Relaxed structures from a DFT study of these cases:
- the reaction O-H* + MoO2Cl2 → O-MoO2Cl* + HCl at a full inhibitor layer of butylphosphonic acid (bound by BuPO3H2 + OH* → PC4H10O3* + H2O; 3.4 per nm²), less one molecule per cell, on amorphous SiO2 with 4.1 OH per nm²
- MoO2Cl2 adsorbed on a full inhibitor layer of butylphosphonic acid (bound by BuPO3H2 + OH* → PC4H10O3* + H2O; 3.4 per nm²), less one molecule per cell, on amorphous SiO2 with 4.1 OH per nm²
- the reaction [C4H9O3P]H* + MoO2Cl2 → [C4H9O3P]MoO2Cl* + HCl at a full inhibitor layer of butylphosphonic acid (bound by BuPO3H2 + OH* → PC4H10O3* + H2O; 3.4 per nm²), less one molecule per cell, on amorphous SiO2 with 4.1 OH per nm²
- the reaction O-H* + MoO2Cl2 → O-MoO2Cl* + HCl at a full inhibitor layer of butylphosphonic acid (bound by BuPO3H2 + OH* → PC4H10O3* + H2O; 3.4 per nm²) on amorphous SiO2 with 4.1 OH per nm²
- the reaction [C4H9O3P]H* + MoO2Cl2 → [C4H9O3P]MoO2Cl* + HCl at a full inhibitor layer of butylphosphonic acid (bound by BuPO3H2 + OH* → PC4H10O3* + H2O; 3.4 per nm²) on amorphous SiO2 with 4.1 OH per nm²
- MoO2Cl2 adsorbed on a full inhibitor layer of butylphosphonic acid (bound by BuPO3H2 + OH* → PC4H10O3* + H2O; 3.4 per nm²) on amorphous SiO2 with 4.1 OH per nm²

They can include metastable forms and reference structures, such as a clean host or a free molecule. Learned potentials proposed many of the starting structures, and made any amorphous part.

A slab (C16H48O68P4Si29), relaxed in r2SCAN+rVV10 with the first 34 atoms held:
165
Lattice="12.0481 0 0 -0.1842 12.0409 0 0 0 30" pbc="T T F"
H 6.495 8.504 6
H 1.397 2.37 6.221
H 5.891 4.253 6.189
H 11.44 11.547 6.236
O 0.269 11.591 6.618
O 0.771 2.226 6.933
O 8.161 3.645 7.092
H 10.633 4.226 7.212
Si 6.606 3.958 7.436
Si 6.571 8.685 7.449
Si 0.771 0.764 7.654
O 7.192 10.182 7.744
H 2.94 4.14 7.884
Si 9.444 3.98 8.027
O 5.941 2.668 8.148
O 7.549 7.546 8.092
O 5.076 8.57 8.086
O 2.237 0.405 8.21
O 6.488 5.182 8.481
O 9.145 0.083 8.704
O 11.695 0.874 8.784
O 9.067 5.368 8.81
O 3.884 10.753 8.875
O 9.703 2.679 8.951
Si 7.654 6.183 8.968
Si 7.948 10.878 9.001
Si 3.326 0.06 9.346
Si 10.2 1.178 9.301
Si 4.285 9.267 9.312
O 8.806 9.659 9.647
O 2.968 8.441 9.835
O 6.863 11.426 10.101
O 5.329 9.28 10.562
O 2.308 11.819 10.685
Si 3 4.295 9.328
O 2.994 5.891 9.456
O 4.47 1.166 9.661
Si 5.353 2.522 9.657
O 4.371 3.75 9.987
O 1.794 3.583 10.146
O 7.323 6.454 10.522
Si 2.856 7.02 10.571
O 6.536 2.659 10.768
O 10.337 1.104 10.906
Si 9.186 9.488 11.222
O 1.42 6.794 11.294
O 10.668 10.024 11.501
O 11.735 3.277 11.563
O 4.149 7.021 11.561
Si 1.305 3.305 11.67
O 9.012 7.977 11.744
Si 7.085 11.497 11.707
O 9.042 3.171 11.794
Si 10.46 2.363 11.934
Si 4.984 8.383 11.914
O 7.909 0.886 12.047
Si 7.59 2.462 11.978
Si 7.687 7.067 11.966
Si 2.003 0.282 12.137
O 8.169 10.38 12.104
O 1.967 1.915 12.213
O 0.314 11.817 12.357
O 6.422 7.945 12.515
O 1.73 4.565 12.631
Si 1.199 6.102 12.749
O 5.838 11.316 12.718
Si 11.417 10.605 12.806
O 3.992 9.229 12.868
O 8.036 5.915 13.027
O 11.728 6.101 13.338
O 0.248 9.357 13.336
O 2.738 11.59 13.255
O 10.779 1.8 13.409
O 7.001 2.839 13.456
O 1.943 7.167 13.743
O 10.362 11.237 13.897
H 5.542 4.534 13.956
Si 3.367 10.262 13.952
O 5.236 5.413 14.228
Si 1.141 8.463 14.353
Si 5.924 11.332 14.375
Si 10.252 0.713 14.463
Si 8.569 5.615 14.524
O 9.191 4.135 14.59
H 8.013 10.52 14.646
O 8.689 1.025 14.698
Si 7.336 1.914 14.779
O 6.15 0.825 14.858
Si 11.32 6.456 14.885
O 2.285 9.47 14.884
O 7.104 10.381 14.924
O 4.549 10.713 14.933
O 9.727 6.69 14.958
H 5.904 8.133 14.984
H 4.262 7.66 15.439
O 0.059 7.809 15.377
H 9.481 3.973 15.542
O 7.334 5.825 15.573
P 5.754 5.88 15.656
C 5.314 7.601 15.734
O 11.846 5.235 15.833
O 11.04 0.882 15.871
O 7.288 2.835 16.112
H 1.7 11.639 16.111
H 11.489 10.368 16.592
O 5.233 5.094 16.794
H 7.633 8.552 16.843
H 4.048 0.523 16.963
O 9.88 4.205 17.051
C 5.526 8.223 17.12
H 5.205 9.266 17.053
C 1.775 11.982 17.149
H 1.58 0.968 17.161
H 5.048 3.573 17.247
P 11.282 4.671 17.221
P 10.746 0.362 17.365
O 9.105 11.881 17.377
O 5.235 2.629 17.535
H 8.457 0.408 17.621
P 6.783 2.432 17.585
O 0.233 3.571 17.647
C 6.965 8.184 17.628
H 3.615 10.941 17.607
C 11.521 10.897 17.551
C 3.226 11.962 17.605
H 7.261 7.149 17.833
H 4.867 7.73 17.842
O 7.156 1.03 17.911
H 11.819 2.687 17.915
H 10.99 6.927 17.857
C 0.908 11.096 18.034
H 7.51 4.607 18.146
H 1.375 10.108 18.112
O 11.098 1.443 18.319
C 11.452 6.058 18.34
H 10.959 10.284 18.26
H 0.473 6.273 18.43
H 3.504 0.318 18.619
C 7.464 3.659 18.686
H 6.907 10.077 18.684
H 8.494 3.362 18.897
C 7.137 9.028 18.884
H 0.888 11.513 19.045
H 8.162 8.978 19.259
H 9.743 5.653 19.577
H 5.622 4.118 19.709
C 10.815 5.828 19.708
H 6.473 8.684 19.682
C 6.636 3.799 19.966
H 10.667 7.927 20.142
H 11.227 4.922 20.166
H 7.382 5.763 20.397
H 6.542 2.829 20.464
C 11.033 7.019 20.636
H 0.06 7.164 20.785
C 7.255 4.809 20.924
H 8.261 4.476 21.202
H 5.418 5.387 21.917
H 9.257 6.786 21.855
C 10.339 6.854 21.98
C 6.415 5.022 22.174
H 10.672 5.944 22.485
H 10.546 7.698 22.641
H 6.292 4.088 22.727
H 6.873 5.75 22.846

A slab (C16H48O68P4Si29), relaxed in r2SCAN+rVV10 with the first 34 atoms held:
165
Lattice="12.0481 0 0 -0.1842 12.0409 0 0 0 30" pbc="T T F"
H 6.495 8.504 6
H 1.397 2.37 6.221
H 5.891 4.253 6.189
H 11.44 11.547 6.236
O 0.269 11.591 6.618
O 0.771 2.226 6.933
O 8.161 3.645 7.092
H 10.633 4.226 7.212
Si 6.606 3.958 7.436
Si 6.571 8.685 7.449
Si 0.771 0.764 7.654
O 7.192 10.182 7.744
H 2.94 4.14 7.884
Si 9.444 3.98 8.027
O 5.941 2.668 8.148
O 7.549 7.546 8.092
O 5.076 8.57 8.086
O 2.237 0.405 8.21
O 6.488 5.182 8.481
O 9.145 0.083 8.704
O 11.695 0.874 8.784
O 9.067 5.368 8.81
O 3.884 10.753 8.875
O 9.703 2.679 8.951
Si 7.654 6.183 8.968
Si 7.948 10.878 9.001
Si 3.326 0.06 9.346
Si 10.2 1.178 9.301
Si 4.285 9.267 9.312
O 8.806 9.659 9.647
O 2.968 8.441 9.835
O 6.863 11.426 10.101
O 5.329 9.28 10.562
O 2.308 11.819 10.685
Si 3.007 4.304 9.331
O 3.027 5.9 9.458
O 4.475 1.161 9.661
Si 5.361 2.517 9.67
O 4.371 3.741 9.989
O 1.786 3.637 10.164
O 7.318 6.458 10.522
Si 2.864 7.023 10.575
O 6.517 2.636 10.823
O 10.315 1.087 10.906
Si 9.2 9.469 11.206
O 1.423 6.807 11.283
O 10.695 10.004 11.404
O 11.71 3.263 11.545
O 4.145 7.031 11.582
Si 1.277 3.334 11.677
Si 7.088 11.468 11.709
O 9.026 3.149 11.82
O 9.007 7.967 11.753
Si 10.445 2.343 11.935
Si 4.975 8.401 11.92
Si 7.58 2.433 12.035
Si 7.67 7.067 11.97
Si 2.012 0.321 12.126
O 7.893 0.854 12.094
O 8.195 10.366 12.098
O 1.971 1.951 12.199
O 0.315 11.86 12.315
O 6.409 7.951 12.526
O 1.629 4.597 12.663
Si 1.141 6.148 12.739
Si 11.449 10.603 12.695
O 5.847 11.219 12.71
O 3.956 9.245 12.854
O 7.998 5.908 13.039
O 0.338 9.374 13.163
O 11.642 6.253 13.256
O 2.753 11.646 13.252
O 10.768 1.779 13.407
O 7.079 2.782 13.555
O 1.901 7.179 13.762
O 10.357 11.171 13.772
Si 3.363 10.302 13.936
H 5.745 4.184 14.236
Si 1.133 8.531 14.289
Si 10.317 0.618 14.423
O 5.279 5.013 14.444
H 7.931 10.166 14.361
Si 5.956 11.221 14.372
Si 8.479 5.774 14.58
O 6.229 0.711 14.828
O 8.795 0.96 14.806
O 9.09 4.307 14.812
Si 11.223 6.656 14.786
H 4.37 7.38 14.795
Si 7.408 1.797 14.855
O 9.635 6.886 14.898
O 2.244 9.55 14.854
O 7.124 10.237 14.88
O 4.548 10.685 14.941
O -0.031 7.994 15.287
O 7.235 6.155 15.565
O 11.24 0.58 15.744
H 9.476 4.101 15.695
O 11.749 5.442 15.722
P 5.718 5.73 15.79
C 4.752 7.237 15.808
H 5.423 8.074 16.026
O 1.052 2.222 16.235
O 7.296 2.667 16.212
H 1.256 11.237 16.507
H 2.886 7.96 16.573
H 3.07 6.218 16.73
P 0.193 1.151 16.821
C 3.601 7.172 16.825
H 1.099 3.434 17.033
O 5.559 4.929 17.019
O 10.437 3.92 17.2
P 11.582 4.895 17.197
C 0.917 11.777 17.397
H 5.184 3.417 17.455
O 0.908 4.306 17.579
H 2.976 0.764 17.706
P 6.806 2.074 17.65
O 5.282 2.457 17.704
O 7.053 0.634 17.786
H 10.903 2.485 17.814
H 10.402 6.798 17.919
H 3.158 10.326 17.861
H 0.22 11.121 17.927
O 11.356 1.614 18.023
H 0.098 6.992 18.118
C 2.302 0.114 18.27
C 11.314 6.296 18.264
C 4.042 7.374 18.272
H 4.491 8.368 18.369
H 7.525 4.162 18.501
H 4.815 6.646 18.524
H 8.735 2.9 18.718
C 2.871 10.916 18.74
C 7.671 3.124 18.813
H 2.08 7.948 18.994
H 4.838 11.807 18.956
H 1.963 0.69 19.138
H 2.446 6.226 19.174
C 2.871 7.232 19.234
H 2.192 10.287 19.327
C 4.11 11.258 19.555
C 11.184 5.889 19.733
H 10.362 5.174 19.839
H 4.6 10.356 19.927
H 0.047 5.37 20.045
C 7.193 2.906 20.248
H 6.129 3.152 20.322
H 3.175 7.412 20.267
H 10.033 7.608 20.319
H 3.847 11.872 20.421
H 7.287 1.847 20.508
H 11.764 7.798 20.528
C 10.94 7.087 20.643
H 7.907 4.805 20.955
H 9.042 3.485 21.176
C 7.981 3.749 21.244
C 10.808 6.677 22.103
H 9.968 5.993 22.242
H 11.71 6.166 22.448
C 7.495 3.572 22.675
H 10.646 7.541 22.748
H 6.447 3.862 22.77
H 7.58 2.529 22.989
H 8.072 4.179 23.375

A slab (C16Cl2H48MoO70P4Si29), relaxed in r2SCAN+rVV10 with the first 34 atoms held:
170
Lattice="12.0481 0 0 -0.1842 12.0409 0 0 0 30" pbc="T T F"
H 6.495 8.504 6
H 1.397 2.37 6.221
H 5.891 4.253 6.189
H 11.44 11.547 6.236
O 0.269 11.591 6.618
O 0.771 2.226 6.933
O 8.161 3.645 7.092
H 10.633 4.226 7.212
Si 6.606 3.958 7.436
Si 6.571 8.685 7.449
Si 0.771 0.764 7.654
O 7.192 10.182 7.744
H 2.94 4.14 7.884
Si 9.444 3.98 8.027
O 5.941 2.668 8.148
O 7.549 7.546 8.092
O 5.076 8.57 8.086
O 2.237 0.405 8.21
O 6.488 5.182 8.481
O 9.145 0.083 8.704
O 11.695 0.874 8.784
O 9.067 5.368 8.81
O 3.884 10.753 8.875
O 9.703 2.679 8.951
Si 7.654 6.183 8.968
Si 7.948 10.878 9.001
Si 3.326 0.06 9.346
Si 10.2 1.178 9.301
Si 4.285 9.267 9.312
O 8.806 9.659 9.647
O 2.968 8.441 9.835
O 6.863 11.426 10.101
O 5.329 9.28 10.562
O 2.308 11.819 10.685
Si 2.994 4.314 9.325
O 3.007 5.906 9.473
O 4.472 1.166 9.667
Si 5.344 2.531 9.655
O 4.354 3.749 9.982
O 1.775 3.621 10.136
O 7.311 6.474 10.515
Si 2.851 7.031 10.591
O 6.52 2.709 10.769
O 10.308 1.086 10.905
Si 9.222 9.478 11.204
O 1.408 6.807 11.3
O 10.723 9.983 11.433
O 11.716 3.275 11.517
O 4.131 7.049 11.599
Si 1.281 3.331 11.653
O 9.003 7.98 11.75
Si 7.114 11.465 11.729
O 9.04 3.172 11.764
Si 10.451 2.362 11.907
Si 4.976 8.413 11.929
O 7.82 0.904 12.043
Si 7.581 2.488 11.961
Si 7.667 7.079 11.965
Si 1.989 0.323 12.111
O 8.285 10.436 12.089
O 1.966 1.951 12.191
O 0.286 11.879 12.267
O 6.412 7.964 12.529
O 1.662 4.579 12.64
Si 11.478 10.605 12.71
Si 1.146 6.119 12.752
O 5.985 11.124 12.844
O 3.976 9.276 12.864
O 7.988 5.904 13.009
O 0.375 9.392 13.188
O 11.666 6.157 13.32
O 2.682 11.627 13.251
O 10.783 1.801 13.377
O 7.082 2.882 13.47
O 1.912 7.153 13.761
Si 3.332 10.305 13.939
O 10.467 11.201 13.871
H 5.786 4.123 14.052
Si 1.144 8.495 14.3
Si 10.296 0.68 14.412
O 5.249 4.874 14.362
Si 8.482 5.687 14.538
Si 5.911 11.331 14.49
O 8.723 0.924 14.621
O 6.129 0.884 14.723
Si 7.406 1.86 14.725
O 9.143 4.232 14.678
Si 11.221 6.584 14.842
H 4.356 7.193 14.788
O 9.624 6.809 14.9
O 2.271 9.491 14.868
O 4.457 10.814 14.943
O -0.042 7.96 15.268
H 9.904 10.044 15.397
O 6.983 10.561 15.411
O 7.211 5.953 15.533
H 9.497 4.038 15.606
P 5.693 5.521 15.742
O 11.051 0.887 15.818
C 4.706 7.015 15.808
O 11.74 5.446 15.874
O 7.438 2.655 16.143
H 5.369 7.836 16.088
H 1.632 11.813 16.096
H 0.267 10.697 16.214
H 2.808 7.7 16.516
H 3.007 5.962 16.67
Cl 9.805 9.83 16.672
C 3.526 6.92 16.787
C 0.846 11.441 16.762
O 5.525 4.65 16.926
O 10.085 3.967 17.048
P 12.032 0.82 17.055
O 0.783 2.046 17.226
P 11.195 4.929 17.293
O 7.342 0.456 17.366
H 5.313 3.136 17.396
O 7.087 8.618 17.371
Mo 6.886 10.296 17.354
P 7.021 1.912 17.495
H 9.954 6.904 17.578
O 5.496 2.176 17.652
H 2.063 9.954 17.683
H 0.575 3.393 17.759
O 5.271 10.479 17.763
O 0.377 4.363 18.035
C 1.465 10.811 18.014
H 3.333 0.094 18.182
C 10.713 6.397 18.186
C 3.92 7.126 18.245
H 11.582 7.062 18.245
H 10.206 11.967 18.215
O 11.09 0.592 18.3
H 4.416 8.098 18.34
H 4.65 6.367 18.536
H 8.971 2.557 18.627
H 0.666 10.41 18.648
H 7.721 3.79 18.681
C 7.904 2.717 18.802
C 2.353 11.747 18.825
H 1.982 7.84 18.91
H 2.206 6.096 19.09
H 1.959 0.574 19.157
C 2.709 7.063 19.167
Cl 8.129 10.611 19.343
H 9.35 5.354 19.485
H 8.838 7.804 19.536
C 10.143 6.103 19.574
H 3.547 10.176 19.717
C 2.956 11.039 20.029
H 7.568 1.13 20.229
C 7.47 2.219 20.183
H 10.92 5.665 20.209
H 2.993 7.216 20.21
C 9.578 7.366 20.213
H 6.412 2.448 20.343
H 10.377 8.109 20.312
H 3.614 11.706 20.589
H 2.177 10.687 20.71
H 9.367 2.637 21.098
C 8.309 2.847 21.29
H 8.201 3.937 21.252
H 8.1 6.412 21.475
C 8.938 7.107 21.568
H 8.556 8.03 22.007
H 9.654 6.671 22.27
H 8.051 1.254 22.734
C 7.92 2.336 22.669
H 6.873 2.557 22.889
H 8.528 2.794 23.45

A slab (C16ClH47MoO70P4Si29), relaxed in r2SCAN+rVV10 with the first 34 atoms held:
168
Lattice="12.0481 0 0 -0.1842 12.0409 0 0 0 30" pbc="T T F"
H 6.495 8.504 6
H 1.397 2.37 6.221
H 5.891 4.253 6.189
H 11.44 11.547 6.236
O 0.269 11.591 6.618
O 0.771 2.226 6.933
O 8.161 3.645 7.092
H 10.633 4.226 7.212
Si 6.606 3.958 7.436
Si 6.571 8.685 7.449
Si 0.771 0.764 7.654
O 7.192 10.182 7.744
H 2.94 4.14 7.884
Si 9.444 3.98 8.027
O 5.941 2.668 8.148
O 7.549 7.546 8.092
O 5.076 8.57 8.086
O 2.237 0.405 8.21
O 6.488 5.182 8.481
O 9.145 0.083 8.704
O 11.695 0.874 8.784
O 9.067 5.368 8.81
O 3.884 10.753 8.875
O 9.703 2.679 8.951
Si 7.654 6.183 8.968
Si 7.948 10.878 9.001
Si 3.326 0.06 9.346
Si 10.2 1.178 9.301
Si 4.285 9.267 9.312
O 8.806 9.659 9.647
O 2.968 8.441 9.835
O 6.863 11.426 10.101
O 5.329 9.28 10.562
O 2.308 11.819 10.685
Si 2.98 4.309 9.326
O 2.983 5.902 9.466
O 4.472 1.168 9.667
Si 5.338 2.537 9.651
O 4.346 3.752 9.981
O 1.77 3.61 10.146
O 7.32 6.468 10.52
Si 2.849 7.029 10.586
O 6.523 2.733 10.751
O 10.306 1.086 10.908
Si 9.218 9.489 11.212
O 1.414 6.811 11.311
O 10.718 9.993 11.451
O 11.723 3.255 11.553
O 4.142 7.033 11.578
Si 1.29 3.319 11.67
Si 7.103 11.475 11.718
O 9.044 3.171 11.775
O 9.001 7.988 11.754
Si 10.45 2.348 11.931
Si 7.576 2.505 11.946
Si 4.978 8.399 11.92
O 7.796 0.919 12.033
Si 7.674 7.078 11.969
Si 2.003 0.31 12.123
O 8.267 10.444 12.089
O 1.984 1.94 12.203
O 0.307 11.861 12.295
O 6.411 7.956 12.53
O 1.675 4.578 12.644
Si 11.467 10.603 12.741
Si 1.159 6.119 12.761
O 5.933 11.145 12.791
O 3.974 9.245 12.866
O 7.995 5.907 13.022
O 0.361 9.381 13.217
O 11.676 6.159 13.323
O 2.717 11.613 13.255
O 10.753 1.791 13.41
O 7.043 2.909 13.447
O 1.919 7.151 13.776
Si 3.345 10.28 13.942
O 10.459 11.213 13.874
H 5.685 4.24 14.032
Si 1.138 8.489 14.32
Si 10.235 0.651 14.42
O 5.214 5.02 14.373
Si 5.897 11.344 14.432
Si 8.5 5.669 14.543
O 8.65 0.909 14.568
O 6.058 0.898 14.674
Si 7.35 1.859 14.673
O 9.117 4.194 14.684
Si 11.243 6.568 14.853
O 9.645 6.772 14.926
O 2.279 9.481 14.878
O 4.497 10.745 14.95
H 4.568 7.435 14.959
O -0.022 7.932 15.308
O 7.072 10.628 15.251
H 9.489 4.01 15.606
O 7.245 5.948 15.56
H 0.999 11.355 15.729
O 11.765 5.396 15.85
P 5.721 5.566 15.775
O 10.821 0.88 15.91
C 4.841 7.111 15.967
O 7.409 2.572 16.14
H 5.551 7.841 16.367
O 9.391 10.063 16.509
H 3.003 6.138 16.614
H 11.749 10.565 16.625
H 2.985 7.893 16.672
C 0.52 11.288 16.712
O 0.883 1.988 16.816
O 5.537 4.629 16.906
C 3.606 7.015 16.876
H 3.133 12.019 16.902
P 12.004 0.844 16.963
Mo 7.846 10.516 17.015
O 10.077 3.969 17.055
O 7.082 0.33 17.299
P 11.253 4.859 17.269
H 5.309 3.165 17.368
P 6.938 1.833 17.46
H 0.666 3.285 17.517
H 1.873 9.84 17.478
O 5.444 2.193 17.645
H 10.24 6.956 17.604
O 7.081 9.137 17.607
C 1.541 10.844 17.761
O 0.442 4.203 17.925
C 2.763 11.749 17.896
H 4.252 10.196 18.144
C 10.883 6.322 18.228
H 2.664 0.65 18.373
O 11.304 0.893 18.365
H 11.816 6.871 18.39
C 3.941 6.994 18.363
H 10.596 0.233 18.55
H 8.944 2.185 18.634
H 7.916 3.599 18.587
H 4.558 6.121 18.585
H 4.546 7.876 18.602
H 1.044 10.74 18.732
C 3.871 11.067 18.685
C 7.911 2.519 18.768
H 4.708 11.744 18.859
H 2.083 6.086 19.009
H 2.066 7.857 19.032
C 2.684 6.974 19.222
Cl 8.755 11.162 19.171
H 9.283 5.414 19.338
C 10.169 6.023 19.546
H 9.137 7.907 19.584
H 3.512 10.721 19.658
C 7.37 2.184 20.161
H 10.817 5.423 20.193
H 7.24 1.103 20.263
H 6.382 2.638 20.285
H 2.928 6.966 20.286
C 9.744 7.299 20.263
H 10.631 7.897 20.498
H 9.295 2.218 21.109
H 8.465 3.761 21.129
C 8.314 2.683 21.249
H 8.047 6.449 21.306
C 8.957 7.011 21.533
H 8.661 7.932 22.036
H 9.546 6.418 22.238
C 7.789 2.385 22.646
H 7.657 1.311 22.792
H 6.822 2.864 22.812
H 8.475 2.745 23.414

A slab (C16Cl2H48MoO70P4Si29), relaxed in r2SCAN+rVV10 with the first 34 atoms held:
170
Lattice="12.0481 0 0 -0.1842 12.0409 0 0 0 30" pbc="T T F"
H 6.495 8.504 6
H 1.397 2.37 6.221
H 5.891 4.253 6.189
H 11.44 11.547 6.236
O 0.269 11.591 6.618
O 0.771 2.226 6.933
O 8.161 3.645 7.092
H 10.633 4.226 7.212
Si 6.606 3.958 7.436
Si 6.571 8.685 7.449
Si 0.771 0.764 7.654
O 7.192 10.182 7.744
H 2.94 4.14 7.884
Si 9.444 3.98 8.027
O 5.941 2.668 8.148
O 7.549 7.546 8.092
O 5.076 8.57 8.086
O 2.237 0.405 8.21
O 6.488 5.182 8.481
O 9.145 0.083 8.704
O 11.695 0.874 8.784
O 9.067 5.368 8.81
O 3.884 10.753 8.875
O 9.703 2.679 8.951
Si 7.654 6.183 8.968
Si 7.948 10.878 9.001
Si 3.326 0.06 9.346
Si 10.2 1.178 9.301
Si 4.285 9.267 9.312
O 8.806 9.659 9.647
O 2.968 8.441 9.835
O 6.863 11.426 10.101
O 5.329 9.28 10.562
O 2.308 11.819 10.685
Si 3.001 4.318 9.327
O 3.022 5.91 9.48
O 4.473 1.164 9.664
Si 5.349 2.526 9.661
O 4.361 3.747 9.983
O 1.778 3.645 10.147
O 7.305 6.47 10.516
Si 2.856 7.035 10.596
O 6.508 2.68 10.803
O 10.297 1.078 10.902
Si 9.231 9.462 11.194
O 1.413 6.821 11.305
O 10.744 9.948 11.383
O 11.701 3.279 11.494
O 4.129 7.057 11.611
Si 1.265 3.346 11.655
O 8.999 7.969 11.749
Si 7.123 11.447 11.729
O 9.03 3.164 11.757
Si 10.444 2.36 11.893
Si 4.968 8.428 11.938
Si 7.582 2.468 11.991
Si 7.656 7.078 11.965
Si 1.981 0.336 12.105
O 7.822 0.882 12.092
O 8.303 10.427 12.078
O 1.952 1.964 12.184
O 0.279 11.884 12.237
O 6.406 7.968 12.533
O 1.613 4.596 12.656
Si 11.482 10.594 12.658
Si 1.121 6.145 12.754
O 5.99 11.068 12.826
O 3.952 9.279 12.873
O 7.971 5.899 13.016
O 0.405 9.399 13.135
O 2.675 11.649 13.248
O 11.622 6.223 13.279
O 10.775 1.805 13.361
O 7.147 2.865 13.523
O 1.877 7.165 13.788
O 10.43 11.166 13.778
Si 3.319 10.329 13.943
H 5.772 4.097 14.109
Si 1.127 8.533 14.294
Si 10.371 0.633 14.38
O 5.232 4.857 14.392
Si 5.937 11.277 14.474
Si 8.443 5.737 14.555
O 6.208 0.828 14.682
O 8.831 0.933 14.743
Si 7.47 1.813 14.76
O 9.113 4.29 14.77
Si 11.172 6.662 14.791
H 4.322 7.197 14.802
O 9.576 6.878 14.882
O 2.241 9.536 14.881
O 4.463 10.822 14.93
O -0.096 8.028 15.241
O 6.997 10.483 15.385
O 7.169 6.009 15.534
O 11.362 0.691 15.649
H 9.863 9.923 15.59
H 9.46 4.111 15.681
P 5.666 5.536 15.759
O 11.683 5.496 15.801
C 4.662 7.015 15.825
H 5.323 7.836 16.111
O 7.425 2.562 16.208
O 0.957 2.416 16.491
H 2.892 6.022 16.613
H 2.814 7.778 16.552
C 3.471 6.935 16.791
H 1.19 11.368 16.784
P 0.076 1.285 16.898
Cl 9.832 10.098 16.868
O 5.544 4.669 16.952
O 10.208 4.036 17.207
H 5.264 3.191 17.338
H 0.879 3.611 17.336
P 11.335 5.035 17.28
O 7.247 8.509 17.29
Mo 6.845 10.15 17.326
O 7.042 0.336 17.371
P 6.856 1.811 17.503
O 5.355 2.208 17.576
H 10.084 6.978 17.623
O 5.19 10.123 17.602
C 0.769 11.95 17.611
H 10.634 2.592 17.719
O 11.016 1.682 17.93
O 0.603 4.472 17.858
H 2.803 0.936 18.015
H 0.039 11.309 18.113
C 10.897 6.5 18.186
H 11.751 7.184 18.161
C 3.85 7.042 18.265
H 4.494 7.916 18.396
H 2.893 10.504 18.442
C 2.063 0.351 18.568
H 4.431 6.166 18.56
H 7.785 3.596 18.708
H 8.753 2.123 18.84
C 7.734 2.516 18.877
H 2.035 8.061 18.871
H 1.972 6.3 19.062
C 2.617 7.177 19.151
C 2.559 11.196 19.223
H 1.651 1.012 19.339
Cl 7.769 10.529 19.448
H 4.68 0.083 19.458
H 9.644 5.474 19.61
C 10.432 6.234 19.619
H 9.098 7.914 19.635
H 1.83 10.652 19.836
C 3.755 11.605 20.071
C 7.076 2.185 20.219
H 6.069 2.612 20.248
H 11.26 5.826 20.208
H 2.893 7.285 20.201
H 6.962 1.101 20.316
C 9.9 7.51 20.261
H 10.692 8.268 20.267
H 4.245 10.737 20.515
H 3.64 0.236 20.88
H 8.902 2.28 21.344
H 8.024 3.797 21.28
C 7.897 2.714 21.389
H 8.571 6.556 21.68
C 9.384 7.286 21.674
H 8.999 8.213 22.102
H 10.173 6.912 22.33
C 7.254 2.397 22.731
H 6.26 2.844 22.804
H 7.142 1.319 22.863
H 7.852 2.777 23.561
